Relaxed structures from a DFT study of gaseous WCl3Br2; name: dibromotrichlorotungsten

They can include metastable forms and fragments. An ion may have rearranged or come apart. Learned potentials proposed many of the starting structures.

The neutral form of WCl3Br2 (2 Br, 3 Cl and 1 W atoms, doublet), relaxed in ωB97X-D3(BJ):
6
pbc="F F F"
W 0.012 0.045 -0.054
Cl 0.321 1.485 -1.71
Cl 2.236 -0.522 -0.003
Cl -2.238 0.49 0.03
Br -0.512 -2.238 -0.479
Br 0.182 0.74 2.216

The cation of WCl3Br2 (2 Br, 3 Cl and 1 W atoms, charge +1, singlet), relaxed in ωB97X-D3(BJ):
6
pbc="F F F"
W 0.003 0.013 -0.018
Cl 0.306 1.409 -1.694
Cl 2.186 -0.459 -0.08
Cl -2.164 0.559 -0.02
Br -0.526 -2.227 -0.391
Br 0.195 0.705 2.203

The anion of WCl3Br2 (2 Br, 3 Cl and 1 W atoms, charge -1, triplet), relaxed in ωB97X-D3(BJ):
6
pbc="F F F"
W -0.001 0 0
Cl 0.343 1.557 -1.626
Cl 1.756 -1.21 0.797
Cl -2.095 -0.347 0.828
Br -0.408 -1.763 -1.771
Br 0.405 1.763 1.772
